Relaxed structures from a DFT study of the etch step (*O)2(*SiH)SiH + HCl(g) → (*O)2SiHCl + *SiH2 (HCl breaking the Si-Si dimer bond; O inserted in two of its back bonds) on Si(100)-(2×1), with one H on each dimer atom

They can include metastable forms and reference structures, such as a clean host or a free molecule. Learned potentials proposed many of the starting structures, and made any amorphous part.

A slab (ClH25O2Si56), relaxed in r2SCAN+rVV10 with the first 32 atoms held:
84
Lattice="10.8715 0 0 0 10.8715 0 0 0 25" pbc="T T F"
H 0.806 0.806 6.005
H 6.239 0.804 6
H 1.912 1.912 6.005
H 7.35 1.914 6
H 3.524 3.524 6.005
H 8.957 3.522 6
H 4.63 4.63 6.005
H 10.068 4.632 6
H 0.804 6.239 6
H 6.242 6.242 6.005
H 7.348 7.348 6.005
H 1.914 7.35 6
H 3.522 8.957 6
H 8.959 8.959 6.005
H 4.632 10.068 6
H 10.066 10.066 6.005
Si 0 0 6.928
Si 5.436 0 6.928
Si 2.718 2.718 6.928
Si 8.154 2.718 6.928
Si 0 5.436 6.928
Si 5.436 5.436 6.928
Si 2.718 8.154 6.928
Si 8.154 8.154 6.928
Si 4.077 1.359 8.287
Si 9.513 1.359 8.287
Si 1.359 4.077 8.287
Si 6.795 4.077 8.287
Si 4.077 6.795 8.287
Si 9.513 6.795 8.287
Si 1.359 9.513 8.287
Si 6.795 9.513 8.287
Si 8.126 0.026 9.639
Si 5.446 2.705 9.642
Si 10.854 2.739 9.646
Si 8.166 5.418 9.648
Si 2.698 5.454 9.644
Si 0.043 8.109 9.635
Si 5.414 8.175 9.645
Si 2.737 10.862 9.647
Si 1.369 1.378 10.945
Si 4.068 4.08 10.936
Si 6.778 6.791 10.941
Si 9.525 9.496 10.871
Si 6.776 1.37 11.069
Si 9.51 4.075 11.073
Si 1.377 6.779 11.096
Si 4.081 9.523 11.072
Si 8.177 8.159 12.207
Si 10.87 10.842 12.195
Si 2.727 2.746 12.295
Si 5.405 5.431 12.275
Si 5.428 0.016 12.481
Si 8.136 2.722 12.462
Si 0 5.418 12.486
Si 2.738 8.164 12.478
Si 9.509 1.196 13.64
Si 6.731 4.163 13.735
Si 4.308 6.911 13.748
Si 9.453 6.873 13.7
Si 6.945 9.506 13.669
Si 1.281 9.576 13.698
Si 3.992 1.422 13.769
Si 1.24 3.841 13.767
Si 2.166 0.477 14.948
Si 0.347 2.04 14.898
Si 7.682 5.966 14.933
Si 6.109 7.773 14.908
Si 10.378 8.651 14.931
Si 8.68 10.349 14.934
Si 5.062 3.112 15.018
O 3.691 6.202 15.105
O 1.945 4.4 15.155
Si 3.431 4.725 15.716
H 2.506 0.09 16.346
H 10.84 2.498 16.266
H 5.681 2.579 16.28
H 8.064 5.593 16.327
H 5.644 8.104 16.282
H 10.763 8.268 16.32
H 8.294 10.769 16.311
H 5.468 1.044 17.083
H 3.377 4.812 17.192
Cl 5.345 10.767 17.658

A slab (ClH25O2Si56), relaxed in r2SCAN+rVV10 with the first 32 atoms held:
84
Lattice="10.8715 0 0 0 10.8715 0 0 0 25" pbc="T T F"
H 0.806 0.806 6.005
H 6.239 0.804 6
H 1.912 1.912 6.005
H 7.35 1.914 6
H 3.524 3.524 6.005
H 8.957 3.522 6
H 4.63 4.63 6.005
H 10.068 4.632 6
H 0.804 6.239 6
H 6.242 6.242 6.005
H 7.348 7.348 6.005
H 1.914 7.35 6
H 3.522 8.957 6
H 8.959 8.959 6.005
H 4.632 10.068 6
H 10.066 10.066 6.005
Si 0 0 6.928
Si 5.436 0 6.928
Si 2.718 2.718 6.928
Si 8.154 2.718 6.928
Si 0 5.436 6.928
Si 5.436 5.436 6.928
Si 2.718 8.154 6.928
Si 8.154 8.154 6.928
Si 4.077 1.359 8.287
Si 9.513 1.359 8.287
Si 1.359 4.077 8.287
Si 6.795 4.077 8.287
Si 4.077 6.795 8.287
Si 9.513 6.795 8.287
Si 1.359 9.513 8.287
Si 6.795 9.513 8.287
Si 8.125 0.027 9.638
Si 5.445 2.707 9.642
Si 10.853 2.74 9.647
Si 8.168 5.416 9.648
Si 2.698 5.454 9.644
Si 0.044 8.108 9.634
Si 5.414 8.174 9.644
Si 2.735 10.863 9.647
Si 1.368 1.38 10.945
Si 4.067 4.081 10.939
Si 6.779 6.787 10.938
Si 9.525 9.497 10.867
Si 6.779 1.374 11.069
Si 9.511 4.075 11.077
Si 1.374 6.774 11.097
Si 4.079 9.522 11.069
Si 8.18 8.154 12.198
Si 10.866 10.845 12.194
Si 2.724 2.748 12.296
Si 5.408 5.43 12.276
Si 5.426 0.019 12.472
Si 8.136 2.726 12.47
Si 0 5.414 12.495
Si 2.735 8.161 12.474
Si 9.514 1.201 13.648
Si 6.948 9.508 13.648
Si 6.726 4.164 13.748
Si 4.307 6.911 13.744
Si 9.449 6.873 13.702
Si 1.278 9.574 13.689
Si 3.991 1.423 13.763
Si 1.245 3.838 13.781
Si 2.174 0.463 14.943
Si 0.358 2.031 14.912
Si 7.673 5.977 14.94
Si 6.103 7.791 14.9
Si 10.375 8.652 14.928
Si 8.674 10.347 14.926
Si 5.064 3.096 15.032
O 3.702 6.192 15.098
O 1.953 4.397 15.166
Si 3.438 4.723 15.731
H 2.531 0.044 16.327
H 5.691 2.508 16.265
H 10.851 2.484 16.282
H 8.055 5.612 16.335
H 5.639 8.161 16.268
H 10.761 8.273 16.318
H 8.267 10.756 16.303
H 3.389 4.843 17.203
H 4.508 2.075 17.724
Cl 3.551 1.932 18.572

A slab (ClH25O2Si56), relaxed in r2SCAN+rVV10 with the first 32 atoms held:
84
Lattice="10.8715 0 0 0 10.8715 0 0 0 25" pbc="T T F"
H 0.806 0.806 6.006
H 6.239 0.804 6
H 1.912 1.912 6.006
H 7.35 1.914 6
H 3.524 3.524 6.006
H 8.957 3.522 6
H 4.63 4.63 6.006
H 10.068 4.632 6
H 0.804 6.239 6
H 6.242 6.242 6.006
H 7.348 7.348 6.006
H 1.914 7.35 6
H 3.522 8.957 6
H 8.959 8.959 6.006
H 4.632 10.068 6
H 10.066 10.066 6.006
Si 0 0 6.928
Si 5.436 0 6.928
Si 2.718 2.718 6.928
Si 8.154 2.718 6.928
Si 0 5.436 6.928
Si 5.436 5.436 6.928
Si 2.718 8.154 6.928
Si 8.154 8.154 6.928
Si 4.077 1.359 8.287
Si 9.513 1.359 8.287
Si 1.359 4.077 8.287
Si 6.795 4.077 8.287
Si 4.077 6.795 8.287
Si 9.513 6.795 8.287
Si 1.359 9.513 8.287
Si 6.795 9.513 8.287
Si 8.13 0.026 9.639
Si 0.001 2.727 9.645
Si 5.448 2.698 9.649
Si 8.157 5.422 9.617
Si 2.7 5.454 9.644
Si 0.039 8.117 9.638
Si 5.412 8.168 9.641
Si 2.73 0.007 9.675
Si 4.071 4.082 10.94
Si 6.799 6.793 10.924
Si 9.536 9.516 10.887
Si 1.402 1.435 11.015
Si 9.477 4.055 11.001
Si 6.782 1.357 11.075
Si 1.364 6.769 11.089
Si 4.065 9.49 11.072
Si 5.466 5.396 12.245
Si 8.164 8.176 12.204
Si 0.027 10.855 12.216
Si 8.171 2.716 12.446
Si 2.739 2.86 12.413
Si 10.78 5.411 12.393
Si 2.736 8.115 12.504
Si 5.403 10.866 12.453
Si 9.559 1.225 13.67
Si 6.773 4.129 13.736
Si 4.323 6.786 13.72
Si 9.431 6.873 13.677
Si 6.903 9.491 13.674
Si 1.294 9.563 13.718
Si 4.022 1.42 13.761
Si 1.127 3.986 13.814
Si 0.425 2.072 14.947
O 3.755 5.779 14.92
Si 7.686 5.954 14.938
Si 6.069 7.732 14.921
Si 10.355 8.649 14.914
Si 8.665 10.354 14.915
Si 2.212 0.467 14.952
Si 5.506 2.674 15.079
O 1.342 5.006 15.114
H 6.468 1.722 15.711
Si 2.478 5.82 15.904
H 4.799 3.393 16.167
H 2.044 7.194 16.192
H 0.023 2.459 16.331
H 8.097 5.595 16.327
H 5.599 8.084 16.295
H 10.691 8.271 16.317
H 8.291 10.735 16.308
H 2.565 0.082 16.351
Cl 2.906 4.919 17.68
